Relaxed structures: amorphous SiO2/HfO2 with an oxide layer of 75% B and 25% Ac

Each slab has the added oxide between SiO2 below and HfO2 above. Learned potentials melted, quenched and relaxed it. DFT then relaxed only its middle, for up to 12 steps.

A slab (Ac2B6Hf24O108Si24), relaxed in r2SCAN:
164
Lattice="10.5 0 0 0 10.5 0 0 0 29" pbc="T T F"
O 8.869 8.301 5.306
O 10.175 5.834 5.427
O 0.759 0.532 5.563
O 0.396 3.266 5.609
O 6.502 7.397 5.553
O 6.655 10.052 5.556
O 6.299 2.237 5.692
O 8.28 4 5.707
O 0.887 8.255 5.868
Si 10.03 7.358 5.994
Si 7.415 8.677 5.95
Si 9.808 4.388 6.102
O 5.803 4.938 6.105
Si 6.811 3.659 6.299
Si 0.844 1.93 6.414
Si 6.358 0.833 6.537
Si 0.954 9.727 6.549
Si 6.037 6.415 6.748
O 2.39 1.992 6.977
O 2.43 9.941 7.217
O 4.859 0.7 7.253
O 7.738 0.859 7.436
O 4.779 7.23 7.39
O 10.222 1.77 7.614
O 9.678 7.114 7.557
O 7.6 8.695 7.593
O 10.159 9.803 7.571
Si 3.263 0.778 7.688
O 9.866 4.404 7.716
O 6.827 3.411 7.896
O 7.197 6.24 7.907
Si 9.21 0.554 8.083
Si 8.287 7.394 8.325
O 2.878 5.903 8.458
O 4.265 3.652 8.714
Si 3.914 7.117 8.733
Si 0.075 3.455 8.774
O 1.626 3.689 8.911
Si 5.835 3.385 9.171
O 3.037 0.909 9.276
Si 3.007 4.504 9.251
O 2.941 8.269 9.339
O 8.919 0.478 9.62
O 5.861 1.891 9.768
O 8.646 7.469 9.873
O 4.888 6.66 9.952
O 9.9 2.987 10.084
O 6.449 4.379 10.26
O 3.244 4.793 10.822
O 0.651 7.773 10.813
Si 2.22 8.239 10.847
Si 2.763 0.765 10.896
Si 8.52 0.273 11.205
Si 9.549 7.862 11.208
Si 5.732 1.524 11.349
O 1.532 1.801 11.255
Si 4.204 6.056 11.333
O 2.257 9.789 11.287
O 6.937 0.43 11.548
Si 0.032 2.405 11.54
O 4.205 1.029 11.593
O 9.1 9.356 11.564
O 3.14 7.23 11.764
Si 6.546 4.349 11.914
O 9.422 1.339 11.965
O 6.001 2.826 12.276
O 8.059 4.559 12.349
O 5.383 5.486 12.281
O 9.08 7.04 12.468
O 10.464 3.608 12.554
B 9.162 4.162 13.271
O 9.77 5.224 14.031
O 8.679 3.085 14.105
Si 9.367 6.792 14.082
O 0.482 0.546 14.602
O 3.481 2.819 14.636
O 10.442 7.875 14.557
O 4.053 10.12 14.557
O 8.013 6.871 15.012
Ac 0.93 2.805 15.09
B 3.657 3.984 15.329
B 8.292 3.443 15.397
O 4.827 4.66 15.428
Ac 5.513 1.371 15.561
B 3.344 10.008 15.649
Hf 0.317 9.525 15.68
O 7.014 3.452 15.797
O 2.543 4.427 16.065
O 2.33 9.111 16.063
O 9.327 3.742 16.212
B 7.883 6.637 16.361
O 9.078 9.616 16.57
O 3.613 0.425 16.744
O 6.663 6.544 17.008
Hf 5.82 4.584 17.174
O 8.929 6.433 17.229
O 6.293 10.033 17.159
O 4.798 2.815 17.491
O 0.855 0.244 17.72
O 0.804 3.11 17.658
O 7.883 1.539 17.891
O 4.16 5.582 17.947
Hf 9.676 4.473 18.033
O 0.807 5.748 17.977
Hf 2.401 4.508 18.11
B 5.866 9.171 18.079
Hf 2.608 9.857 18.139
Hf 8.342 10.1 18.274
O 7.628 4.445 18.395
O 4.575 8.77 18.379
O 6.911 8.641 18.863
O 2.218 8.122 19.01
Hf 7.76 6.772 19.101
O 9.429 8.285 19.129
Hf 0.691 1.74 19.242
Hf 4.491 2.101 19.418
O 2.587 2.992 19.406
Hf 4.112 6.971 19.373
Hf 0.508 7.16 19.426
Hf 7.609 2.541 19.531
O 9.628 3.114 19.555
O 2.558 0.504 19.761
O 9.517 0.516 19.787
O 6.002 0.779 19.797
O 5.808 3.431 19.837
O 9.46 5.776 19.83
O 5.943 6.218 19.811
O 2.492 5.777 19.875
O 0.72 1.758 21.463
O 4.224 1.753 21.463
O 7.729 1.757 21.467
O 0.724 7.008 21.476
O 4.226 7.003 21.472
O 7.731 7.006 21.471
O 0.727 4.481 21.671
O 4.224 4.477 21.661
O 7.729 4.48 21.666
O 0.728 9.728 21.663
O 4.229 9.726 21.657
O 7.732 9.729 21.661
Hf 2.478 0.343 21.943
Hf 5.98 0.344 21.946
Hf 9.479 0.348 21.949
Hf 2.477 5.595 21.959
Hf 5.976 5.594 21.952
Hf 9.478 5.597 21.96
Hf 4.224 3.006 23.049
Hf 0.726 3.006 23.053
Hf 7.726 3.008 23.053
Hf 0.729 8.262 23.058
Hf 4.23 8.26 23.053
Hf 7.731 8.26 23.054
O 2.474 1.712 23.414
O 5.976 1.713 23.419
O 9.476 1.715 23.424
O 2.478 6.967 23.429
O 5.981 6.964 23.424
O 9.478 6.967 23.433
O 2.478 4.154 23.486
O 5.973 4.154 23.476
O 9.476 4.157 23.485
O 2.481 9.409 23.477
O 5.98 9.406 23.475
O 9.48 9.411 23.481

A slab (Ac2B6Hf24O108Si24), relaxed in r2SCAN:
164
Lattice="10.5 0 0 0 10.5 0 0 0 29" pbc="T T F"
O 4.819 0.511 5.316
O 2.461 5.691 5.48
O 5.513 8.206 5.468
O 2.208 0.648 5.644
O 7.657 6.452 5.621
O 1.726 8.403 5.583
O 7.354 10.024 5.584
O 10.147 10.12 5.556
O 3.628 3.132 5.67
O 5.112 5.533 5.657
O 10.402 6.494 5.85
Si 5.764 9.775 5.912
Si 3.611 1.467 5.993
Si 3.704 4.766 6.083
Si 6.106 6.777 6.06
Si 1.471 6.856 6.118
Si 1.202 9.896 6.063
Si 8.765 9.824 6.401
Si 8.962 6.721 6.592
O 8.879 8.307 6.997
O 5.441 9.821 7.518
O 8.666 0.412 7.59
O 3.866 1.414 7.593
O 8.414 3.063 7.738
O 3.632 4.993 7.703
O 1.766 6.825 7.727
O 6.324 6.992 7.665
O 1.096 9.805 7.667
O 8.94 5.704 7.872
Si 5.03 0.634 8.41
Si 7.987 1.631 8.387
O 6.371 1.542 8.46
Si 3.048 6.274 8.548
Si 8.961 4.293 8.668
O 4.09 7.516 8.746
O 0.04 3.918 9.029
Si 5.681 7.444 9.05
Si 0.821 10.19 9.163
O 0.933 1.302 9.264
O 9.884 9.598 9.646
O 4.397 0.284 9.849
O 8.905 1.785 9.77
O 6.348 8.721 9.837
Si 10.454 2.45 9.864
O 8.143 4.387 10.085
O 2.662 5.825 10.054
O 5.976 6.242 10.098
O 1.908 9.372 10.052
O 4.33 4.027 10.951
Si 9.613 9.285 11.203
O 0.386 2.671 11.375
Si 3.321 5.226 11.394
Si 6.705 9.092 11.394
Si 4.294 0.252 11.466
Si 7.766 3.911 11.609
O 9.733 7.712 11.581
O 8.136 9.78 11.574
O 6.545 2.821 11.654
Si 6.022 6.303 11.698
Si 1.745 9.238 11.66
O 4.139 1.726 12.047
O 0.336 10.017 12.03
O 5.639 10.091 12.006
Si 5.01 3.102 12.121
O 4.457 6.261 12.191
O 1.531 7.742 12.223
O 3.061 9.982 12.207
O 7.031 5.224 12.321
O 6.639 7.708 12.266
O 8.985 3.475 12.525
B 0.222 7.291 12.488
B 10.272 2.897 12.622
O 2.388 4.907 12.629
O 4.682 3.675 13.574
O 10.355 6.629 13.574
O 0.385 2.565 13.727
Hf 3.553 5.427 14.302
Ac 2.656 1.919 14.412
O 2.427 6.903 14.854
Ac 7.419 7.239 14.964
O 4.546 0.653 15.08
O 6.548 9.311 15.1
O 5.228 5.948 15.335
Hf 0.628 6.571 15.489
O 2.724 4.173 15.588
O 9.344 5.513 15.694
O 10.305 8.314 15.876
Si 5.723 10.459 15.891
O 6.792 1.116 16.485
O 1.853 1.891 16.682
O 7.305 5.06 16.662
B 8.638 5.256 16.804
B 9.616 8.847 16.926
Hf 5.336 4.993 17.117
O 1.03 5.675 17.317
O 5.162 9.79 17.306
O 8.433 8.349 17.367
Hf 2.171 3.843 17.586
B 7.365 1.279 17.693
O 3.537 5.693 17.711
O 10.151 9.906 17.667
O 4.361 3.28 17.778
O 9.08 5.49 18.095
O 7.854 2.44 18.163
Hf 1.056 1.025 18.261
O 0.273 3.049 18.254
O 7.423 0.145 18.59
O 5.873 6.341 18.564
O 2.23 9.911 18.791
Hf 0.426 6.09 19.228
Hf 5.579 9.721 19.156
O 2.458 2.094 19.252
B 2.664 8.766 19.298
Hf 7.76 6.335 19.413
O 4.016 8.376 19.429
Hf 8.948 9.568 19.369
Hf 9.202 3.061 19.529
Hf 3.881 6.191 19.589
O 9.588 7.644 19.625
O 9.912 0.984 19.698
Hf 4.304 2.699 19.739
O 2.105 4.925 19.695
O 1.835 7.739 19.788
O 5.388 1.045 19.927
O 7.042 8.36 19.915
O 7.401 4.503 19.996
O 4.734 4.559 20.222
O 10.034 4.72 20.277
O 3.11 2.842 21.562
O 8.362 2.843 21.58
O 3.105 6.341 21.561
O 8.357 6.346 21.579
O 3.111 9.855 21.563
O 8.366 9.852 21.58
O 0.58 2.843 21.766
O 5.836 2.845 21.772
O 0.577 6.342 21.763
O 5.832 6.346 21.766
O 0.583 9.844 21.768
O 5.837 9.848 21.771
Hf 1.697 1.095 22.048
Hf 1.693 4.593 22.046
Hf 1.692 8.093 22.044
Hf 6.951 1.096 22.065
Hf 6.947 4.595 22.062
Hf 6.947 8.096 22.063
Hf 4.357 2.844 23.153
Hf 9.614 2.84 23.163
Hf 4.355 6.344 23.15
Hf 9.611 6.341 23.162
Hf 4.359 9.848 23.151
Hf 9.616 9.843 23.163
O 3.066 1.099 23.523
O 8.32 1.095 23.541
O 3.062 4.596 23.519
O 8.316 4.594 23.536
O 3.063 8.097 23.513
O 8.317 8.095 23.536
O 0.263 1.092 23.583
O 5.506 1.095 23.585
O 0.259 4.591 23.58
O 5.502 4.597 23.58
O 0.259 8.089 23.578
O 5.502 8.095 23.581

A slab (Ac2B6Hf24O108Si24), relaxed in r2SCAN:
164
Lattice="10.5 0 0 0 10.5 0 0 0 29" pbc="T T F"
O 3.032 5.545 5.305
O 1.016 7.548 5.339
O 3.666 2.724 5.382
O 10.329 9.98 5.53
O 8.821 7.913 5.606
O 6.169 8.656 5.73
O 4.324 0.111 5.766
O 1.853 0.997 5.913
O 9.912 2.078 6.026
O 6.963 6.157 5.97
Si 2.386 6.914 5.987
O 3.54 8.05 5.968
Si 10.304 8.427 6.008
Si 3.625 4.202 6.071
Si 3.38 1.358 6.233
Si 0.332 0.782 6.349
Si 7.364 7.682 6.274
Si 4.714 9.126 6.311
O 5.187 4.408 6.439
O 7.902 3.769 6.458
O 10.488 4.592 6.75
Si 6.7 4.818 6.816
Si 9.413 3.357 6.894
O 2.556 3.998 7.295
O 1.871 6.428 7.471
O 10.494 8.426 7.638
Si 1.29 4.928 7.706
O 3.558 1.579 7.84
O 7.48 7.823 7.873
O 4.841 9.188 7.912
O 0.295 0.471 7.952
O 6.757 5.049 8.427
O 9.469 2.91 8.454
Si 10.331 9.633 8.728
O 4.723 3.605 9.054
O 8.777 9.738 9.133
O 0.798 4.586 9.219
Si 7.51 8.734 9.244
Si 3.675 2.247 9.252
Si 4.758 9.842 9.433
Si 0.38 3.02 9.501
Si 5.718 4.813 9.618
O 2.084 2.524 9.726
O 6.345 9.749 9.72
O 4.995 6.244 9.845
O 4.315 0.871 9.946
O 3.838 8.714 10.146
O 0.641 9.314 10.075
O 7.6 7.727 10.514
Si 4.152 7.248 10.832
O 10.284 2.51 10.887
O 6.578 4.372 10.918
O 2.906 6.457 11.364
Si 0.297 9.182 11.662
O 5.161 7.798 12.045
O 9.61 8.121 11.998
Si 8.044 7.696 12.061
O 0.02 0.188 12.185
Si 10.043 1.722 12.304
O 1.565 8.615 12.422
Si 6.57 4.927 12.46
Ac 2.942 4.273 12.582
O 7.697 6.185 12.593
O 8.472 1.675 12.679
O 5.071 5.176 12.858
O 5.067 10.351 12.866
B 2.239 7.787 13.243
Si 4.784 8.816 13.22
O 7.509 8.616 13.31
O 4.046 2.252 13.375
O 0.354 2.605 13.401
O 7.348 3.908 13.452
O 1.854 6.573 13.72
Si 7.757 2.415 13.944
O 3.329 8.447 13.855
Si 4.887 1.065 13.998
O 6.453 1.567 14.419
B 6.972 8.547 14.585
B 10.368 3.204 14.651
O 0.047 4.622 14.71
O 5.589 8.515 14.659
O 8.98 2.754 15.005
O 2.596 4.094 15.011
Ac 8.679 5.943 15.244
O 4.213 0.211 15.258
O 6.345 5.684 15.541
Hf 1.775 5.937 15.613
B 2.165 3.03 15.745
O 7.683 8.426 15.709
O 0.793 2.655 15.813
O 0.346 7.259 16.091
O 3.174 7.146 16.219
Hf 3.975 9.011 16.289
O 3.003 2.381 16.579
B 5.648 5.939 16.599
O 5.589 7.165 17.308
O 9.191 4.695 17.41
O 5.061 4.936 17.419
O 2.119 9.464 17.41
O 1.66 4.705 17.456
O 5.517 9.721 17.517
Hf 10.487 3.208 17.744
O 8.836 7.207 17.701
Hf 0.085 8.365 17.72
O 9.041 9.743 17.651
Hf 7.223 8.399 17.823
Hf 4.255 3.084 17.904
O 6.072 2.303 18.082
O 8.648 2.284 18.162
O 0.518 1.463 18.747
B 7.366 2.612 18.875
O 3.717 1.482 19.013
Hf 2.155 0.093 19.102
Hf 8.89 5.675 19.096
O 0.347 6.833 19.083
Hf 5.532 0.396 19.187
Hf 9.127 0.518 19.179
Hf 1.933 5.628 19.21
Hf 5.204 5.959 19.229
O 7.093 6.727 19.332
O 3.498 6.843 19.284
O 7.379 3.962 19.488
O 3.778 4.234 19.543
O 0.201 4.202 19.578
O 0.328 9.522 19.57
O 7.231 9.498 19.551
O 3.837 9.586 19.675
O 7.304 1.483 19.802
O 2.01 0.084 21.248
O 5.517 0.086 21.243
O 2.006 5.331 21.249
O 5.515 5.331 21.245
O 9.011 5.33 21.248
O 9.02 0.08 21.252
O 2.01 2.807 21.437
O 5.513 2.81 21.438
O 9.011 2.803 21.438
O 2.014 8.059 21.44
O 5.518 8.061 21.428
O 9.02 8.056 21.44
Hf 0.259 3.926 21.73
Hf 3.761 3.927 21.73
Hf 7.264 3.927 21.732
Hf 0.267 9.179 21.738
Hf 3.767 9.178 21.726
Hf 7.271 9.179 21.727
Hf 2.012 1.342 22.829
Hf 5.514 1.344 22.827
Hf 9.012 1.342 22.833
Hf 2.011 6.593 22.829
Hf 5.514 6.596 22.822
Hf 9.013 6.591 22.83
O 0.267 0.053 23.209
O 3.768 0.054 23.194
O 7.265 0.055 23.196
O 0.261 5.302 23.201
O 3.762 5.306 23.194
O 7.264 5.305 23.201
O 0.261 2.494 23.258
O 3.761 2.495 23.257
O 7.262 2.496 23.262
O 0.264 7.744 23.265
O 3.767 7.745 23.251
O 7.262 7.746 23.252

A slab (Ac2B6Hf24O108Si24), relaxed in r2SCAN:
164
Lattice="10.5 0 0 0 10.5 0 0 0 29" pbc="T T F"
O 9.397 2.346 5.348
O 0.727 4.237 5.382
O 8.346 4.826 5.355
Si 9.644 3.925 5.75
O 1.41 1.772 5.818
O 10.32 10.194 5.839
O 3.377 3.662 6.025
O 6.551 6.678 5.962
Si 10.37 1.303 6.134
Si 1.814 3.294 6.228
O 2.364 9.515 6.343
Si 7.235 5.285 6.472
O 6.019 4.172 6.617
O 4.699 8.564 6.567
Si 0.819 9.331 6.794
O 4.219 6.012 6.886
Si 4.443 4.417 7.009
Si 5.361 7.169 6.954
O 0.429 7.787 7.122
O 9.6 4.135 7.337
Si 3.451 9.07 7.471
O 9.992 1.498 7.716
O 1.483 3.366 7.826
O 7.773 5.666 7.981
O 2.749 7.837 8.309
O 0.869 9.965 8.294
O 4.112 3.984 8.534
Si 0.24 4.218 8.455
Si 1.226 7.245 8.471
O 5.928 7.349 8.482
O 4.053 10.207 8.474
O 0.948 5.666 8.567
Si 10.428 0.563 8.969
Si 7.216 6.686 9.178
O 6.443 10.248 9.498
O 9.083 10.327 9.485
O 8.036 8.007 9.677
Si 4.893 0.142 9.757
O 4.436 1.674 9.815
Si 4.708 3.233 9.798
O 6.324 3.281 9.97
O 10.405 3.868 9.988
O 0.893 7.749 9.978
Si 7.813 9.573 10.077
O 0.512 1.38 10.217
O 6.855 5.889 10.541
O 8.592 2.31 10.787
Si 10.177 2.579 10.948
O 3.958 3.991 10.967
O 4.436 10.039 11.198
Si 7.15 2.774 11.256
O 2.734 6.357 11.457
Si 1.55 7.535 11.45
O 7.678 9.799 11.709
O 2.168 9.078 11.898
O 6.549 1.45 12
Si 3.595 5.125 12.042
O 2.703 1.399 12.149
Si 6.613 5.557 12.112
Si 3.176 10.316 12.184
O 7.072 3.98 12.364
B 7.121 0.271 12.464
O 10.476 2.728 12.507
O 5.051 5.684 12.543
O 0.49 7.224 12.549
O 7.495 6.511 13.038
O 2.903 4.107 13.142
Si 2.76 2.503 13.395
O 10.351 0.257 13.577
O 7.04 0.223 13.847
O 3.574 10.159 13.791
Si 0.026 1.788 13.915
O 4.118 1.973 14.221
O 1.548 2.206 14.402
O 3.173 7.333 14.437
Ac 0.957 8.688 14.395
Si 7.915 6.97 14.534
B 4.045 0.623 14.651
O 7.533 8.54 14.679
O 9.536 6.977 14.761
B 7.431 9.855 14.887
O 9.698 4.631 14.974
O 9.468 2.306 15.056
B 10.245 5.832 15.181
B 3.676 6.458 15.164
Ac 6.581 2.416 15.31
O 7.277 6.048 15.652
O 4.548 0.367 15.863
B 9.503 3.531 15.9
O 4.242 5.599 15.909
O 0.887 6.058 15.864
O 7.56 0.003 16.067
O 0.917 10.004 16.316
O 8.145 3.64 16.465
O 10.36 3.586 17.125
Hf 7.594 5.325 17.516
O 5.852 4.16 17.584
O 6.145 1.628 17.695
O 2.587 1.569 17.792
O 2.678 4.211 17.755
Hf 0.947 5.278 17.76
O 2.565 6.733 17.826
Hf 4.321 0.47 17.913
O 9.474 6.228 17.87
O 6.041 6.696 17.864
Hf 1.027 0.179 18.036
O 9.568 1.029 18.019
Hf 4.282 5.481 18.037
Hf 7.693 0.225 18.113
O 2.972 9.614 18.492
O 5.781 9.701 18.573
O 8.141 8.915 18.788
O 0.55 8.986 19.086
Hf 9.672 2.742 19.187
O 7.958 3.922 19.155
Hf 2.573 2.911 19.332
Hf 6.102 2.957 19.305
Hf 9.57 7.596 19.349
O 0.757 3.971 19.446
Hf 2.394 7.936 19.351
Hf 6.231 7.929 19.358
O 4.366 4.114 19.628
O 4.383 1.524 19.719
O 4.321 6.986 19.749
O 7.719 1.425 19.797
O 0.89 1.486 19.823
O 0.845 6.572 19.796
O 7.779 6.655 19.878
O 2.577 2.632 21.448
O 6.077 2.633 21.449
O 9.571 2.635 21.451
O 2.576 7.883 21.461
O 6.078 7.885 21.462
O 9.569 7.887 21.463
O 2.578 0.105 21.646
O 6.079 0.105 21.649
O 9.578 0.107 21.649
O 2.579 5.358 21.652
O 6.08 5.358 21.654
O 9.579 5.36 21.656
Hf 0.828 1.221 21.932
Hf 4.33 1.22 21.932
Hf 7.828 1.223 21.934
Hf 0.829 6.473 21.946
Hf 4.331 6.472 21.945
Hf 7.828 6.476 21.949
Hf 2.579 3.883 23.035
Hf 6.08 3.882 23.037
Hf 9.579 3.884 23.038
Hf 2.579 9.138 23.041
Hf 6.079 9.138 23.044
Hf 9.578 9.14 23.044
O 0.828 2.59 23.403
O 4.329 2.589 23.404
O 7.827 2.59 23.409
O 0.826 7.844 23.416
O 4.328 7.843 23.418
O 7.826 7.844 23.424
O 0.832 5.03 23.469
O 4.329 5.029 23.468
O 7.83 5.031 23.47
O 0.83 10.285 23.463
O 4.327 10.285 23.464
O 7.829 10.287 23.466

A slab (Ac2B6Hf24O108Si24), relaxed in r2SCAN:
164
Lattice="10.5 0 0 0 10.5 0 0 0 29" pbc="T T F"
O 6.332 1.3 5.141
O 9.19 0.723 5.162
O 3.861 0.31 5.304
O 1.359 10.039 5.387
O 3.289 8.157 5.568
O 3.444 5.372 5.72
Si 7.74 1.018 5.915
Si 10.483 0.13 6.033
Si 4.929 1.329 5.995
Si 2.856 9.693 5.95
O 4.402 2.863 6.075
Si 3.821 6.833 6.347
O 5.456 6.79 6.364
O 7.414 4.981 6.634
O 1.947 3.514 6.72
Si 3.469 4.04 6.67
O 8.003 7.577 6.73
O 7.447 10.14 6.697
O 0.426 1.409 6.903
O 7.867 2.301 6.902
O 9.841 3.925 6.868
O 9.927 9.384 6.906
Si 6.879 6.454 7.059
Si 0.567 2.962 7.294
Si 8.284 3.799 7.33
Si 8.409 9.022 7.335
O 5.157 0.792 7.528
O 3.045 9.826 7.58
O 3.082 6.84 7.825
O 3.98 4.497 8.175
O 5.314 8.679 8.348
Si 4.472 10.071 8.354
O 6.716 6.516 8.678
O 0.556 2.949 8.912
O 8.104 3.951 8.921
O 8.279 9.181 8.927
Si 3.33 5.773 9.027
O 10.077 0.462 9.289
Si 5.693 7.477 9.465
O 4.373 0.137 9.874
Si 0.517 1.645 9.857
O 2.069 5.53 9.938
O 4.442 6.571 9.923
O 1.989 1.03 9.982
Si 9.276 9.771 10.054
Si 8.236 4.219 10.513
Si 3.293 0.822 10.847
O 10.103 8.682 10.845
O 6.404 7.797 10.914
O 9.613 4.845 10.961
O 7.012 5.161 11.015
O 8.398 0.127 11.205
O 7.94 2.771 11.267
O 10.433 1.917 11.36
Ac 0.59 6.563 11.439
O 3.622 2.243 11.594
Si 8.894 1.605 11.777
Si 6.851 6.502 11.872
O 3.134 10.309 12.104
O 8.1 7.031 12.724
O 5.624 6.192 12.927
O 4.979 3.876 12.972
Si 3.789 2.811 13.09
O 2.048 7.399 13.321
O 5.543 9.857 13.299
O 8.808 1.289 13.373
Ac 7.766 9.267 13.443
Si 4.06 10.332 13.422
B 5.116 5.112 13.551
O 2.533 3.475 13.895
O 4.087 1.442 14.036
Si 2.436 8.152 14.627
O 3.164 9.65 14.58
O 0.045 3.142 14.814
O 4.69 5.21 14.852
Si 1.554 3.398 15.204
Hf 9.231 1.703 15.267
O 6.134 7.351 15.596
O 1.19 8.49 15.638
O 8.108 0.046 15.689
O 3.472 7.398 15.684
Si 4.771 6.46 15.857
O 8.405 7.993 15.869
O 2.002 2.001 16.015
B 7.431 7.039 15.954
O 5.524 2.671 16.052
O 7.918 2.853 16.099
O 1.817 4.696 16.196
Hf 3.998 1.399 16.274
O 7.765 5.784 16.395
O 10.477 0.514 16.492
O 10.127 5.407 16.577
B 6.731 2.704 16.69
O 4.986 10.347 16.841
B 0.966 5.553 16.874
B 1.088 1.209 17.121
B 8.943 5.779 17.127
Hf 8.736 9.496 17.238
O 4.823 5.873 17.364
Hf 1.71 8.716 17.469
O 2.13 0.287 17.676
O 1.403 6.527 17.774
O 0.556 2.211 17.978
O 3.865 2.436 18.044
O 6.662 2.723 18.092
O 7.084 8.227 18.158
O 10.401 8.683 18.269
O 8.863 6.19 18.425
O 3.582 8.352 18.351
Hf 5.39 9.252 18.392
Hf 5.05 4.199 18.46
O 7.779 0.159 18.612
O 3.554 4.913 19.512
O 6.466 5.073 19.483
O 0.309 4.888 19.584
Hf 0.041 6.83 19.618
O 5.21 0.194 19.727
Hf 7.067 1.57 19.724
Hf 0.157 2.995 19.671
Hf 7.221 6.828 19.678
Hf 3.653 1.536 19.792
Hf 3.552 6.803 19.769
O 8.753 2.557 20.244
O 5.364 7.746 20.173
O 1.954 2.464 20.343
O 5.233 2.693 20.27
O 1.812 7.678 20.251
O 8.887 7.72 20.383
O 0.098 1.353 21.933
O 3.594 1.354 21.934
O 7.097 1.353 21.934
O 0.098 6.604 21.937
O 3.595 6.603 21.938
O 7.094 6.605 21.938
O 0.095 3.875 22.126
O 3.596 3.876 22.13
O 7.096 3.876 22.128
O 0.095 9.125 22.128
O 3.599 9.128 22.127
O 7.095 9.125 22.131
Hf 1.845 2.757 22.418
Hf 5.345 2.758 22.419
Hf 8.846 2.757 22.418
Hf 1.847 8.008 22.421
Hf 5.344 8.006 22.424
Hf 8.846 8.007 22.422
Hf 0.096 0.092 23.514
Hf 3.597 0.092 23.516
Hf 7.096 0.091 23.517
Hf 0.096 5.341 23.516
Hf 3.595 5.341 23.519
Hf 7.096 5.341 23.517
O 1.844 1.381 23.891
O 5.347 1.376 23.886
O 8.845 1.377 23.887
O 1.843 4.19 23.945
O 5.347 4.186 23.948
O 8.846 4.188 23.945
O 1.845 6.632 23.894
O 5.343 6.627 23.893
O 8.846 6.628 23.891
O 1.847 9.442 23.944
O 8.847 9.438 23.949
O 5.345 9.435 23.953

A slab (Ac2B6Hf24O108Si24), relaxed in r2SCAN:
164
Lattice="10.5 0 0 0 10.5 0 0 0 29" pbc="T T F"
O 3.067 4.83 5.315
O 5.625 4.54 5.435
O 4.667 7.1 5.383
O 2.52 8.545 5.51
O 5.421 1.825 5.695
O 1.335 2.779 5.724
Si 4.436 5.567 5.829
O 0.04 7.7 5.844
O 4.965 9.688 5.827
O 0.708 10.421 5.767
O 9.241 5.176 5.955
Si 4.02 8.399 6.119
O 3.071 0.876 6.216
O 7.597 3.036 6.194
Si 1.106 8.886 6.227
Si 1.522 1.25 6.33
Si 5.995 3.208 6.299
Si 2.011 4.146 6.357
Si 4.64 0.647 6.461
Si 10.241 6.297 6.622
O 1.077 5.396 6.811
Si 8.636 4.002 6.924
O 4.352 5.691 7.449
O 9.753 3.099 7.665
O 2.792 3.655 7.71
O 3.855 8.33 7.749
O 5.402 3.393 7.824
O 1.115 1.322 7.875
O 1.316 8.785 7.854
O 5.012 0.699 8.045
O 9.558 6.74 8.042
O 7.817 4.798 8.081
Si 4.153 4.334 8.308
Si 10.461 2.067 8.683
Si 2.661 8.774 8.771
Si 8.626 5.834 9.01
O 9.631 0.881 9.427
O 2.951 10.224 9.383
Si 4.319 0.593 9.468
O 0.696 2.925 9.851
O 4.141 4.643 9.891
O 9.478 4.87 9.982
O 7.76 6.785 10.021
O 2.585 7.722 9.986
O 3.793 1.957 10.187
O 5.347 10.358 10.474
Si 9.551 0.471 11.012
O 10.482 6.781 11.347
O 9.92 9.419 11.332
O 8.047 0.919 11.395
Si 4.446 5.11 11.414
B 3.257 1.813 11.451
Si 0.795 2.801 11.455
Si 9.799 5.332 11.485
O 5.829 5.91 11.462
Si 7.264 6.577 11.573
Si 2.904 7.674 11.579
O 6.501 2.664 11.806
O 0.082 1.407 11.854
O 2.331 2.698 11.913
O 3.268 6.121 11.925
O 4.162 8.6 11.989
Si 4.747 10.098 11.954
O 3.636 0.759 12.249
B 7.644 1.967 12.181
O 0.132 4.125 12.162
Si 0.071 8.184 12.179
O 8.37 5.553 12.284
O 7.186 7.927 12.444
O 1.67 8.331 12.388
O 4.614 3.919 12.53
B 5.616 2.977 12.816
O 5.902 10.193 13.068
O 8.231 2.238 13.372
O 9.825 7.863 13.555
Si 6.75 8.876 13.699
O 5.616 2.346 14.011
O 7.927 9.764 14.35
O 5.718 8.236 14.741
Hf 7.185 1.094 14.765
B 9.922 8.098 14.919
Ac 8.712 4.604 15.132
O 6.505 4.883 15.112
O 0.837 4.369 15.293
O 0.092 9.241 15.303
Ac 4.347 4.194 15.53
O 2.691 9.135 15.664
O 9.461 7.133 15.752
O 5.961 0.312 16.128
O 8.238 2.121 16.139
Hf 4.607 9.263 16.118
Si 1.269 9.272 16.42
B 1.123 4.451 16.574
O 4.247 2.21 16.802
O 2.125 3.768 17.28
O 1.296 0.054 17.438
B 8.479 1.848 17.506
O 0.36 5.249 17.479
O 4.83 7.963 17.507
O 0.849 8.124 17.503
O 4.902 5.276 17.691
O 8.018 5.522 17.771
O 7.889 8.139 17.8
Hf 9.626 6.944 17.875
O 4.136 10.377 17.862
O 7.884 0.709 17.995
Hf 5.705 1.312 18.062
Hf 2.618 1.587 18.133
Hf 6.316 6.762 18.202
O 9.082 2.81 18.252
O 6.444 3.075 18.714
O 1.214 2.408 19.224
O 4.136 2.275 19.264
Hf 4.628 4.192 19.347
Hf 8.045 4.172 19.316
Hf 1.088 4.297 19.273
Hf 1.008 9.306 19.392
Hf 8.057 9.516 19.362
O 9.758 8.077 19.507
Hf 4.318 9.053 19.451
O 2.634 8.108 19.558
O 6.139 0.118 19.741
O 6.139 8.031 19.708
O 2.623 0.158 19.826
O 2.824 5.097 19.802
O 9.773 5.253 19.797
O 6.327 5.376 19.85
O 9.756 0.04 19.854
O 0.997 4.18 21.49
O 4.494 4.178 21.492
O 7.994 4.179 21.49
O 0.996 9.43 21.488
O 4.494 9.428 21.489
O 7.996 9.429 21.487
O 0.997 1.457 21.683
O 4.496 1.456 21.684
O 7.995 1.455 21.683
O 0.997 6.706 21.684
O 4.496 6.704 21.687
O 7.997 6.705 21.683
Hf 2.745 0.343 21.973
Hf 6.245 0.342 21.972
Hf 9.746 0.343 21.972
Hf 2.745 5.592 21.975
Hf 6.246 5.592 21.975
Hf 9.746 5.592 21.974
Hf 0.997 2.928 23.073
Hf 4.496 2.927 23.074
Hf 7.996 2.927 23.073
Hf 0.996 8.179 23.073
Hf 4.497 8.178 23.074
Hf 7.997 8.178 23.071
O 2.743 4.223 23.45
O 6.245 4.224 23.449
O 9.746 4.221 23.446
O 2.744 9.473 23.447
O 6.247 9.473 23.446
O 9.744 9.472 23.444
O 2.747 1.78 23.498
O 6.246 1.782 23.497
O 9.745 1.78 23.497
O 2.746 7.031 23.499
O 6.247 7.033 23.497
O 9.746 7.031 23.498
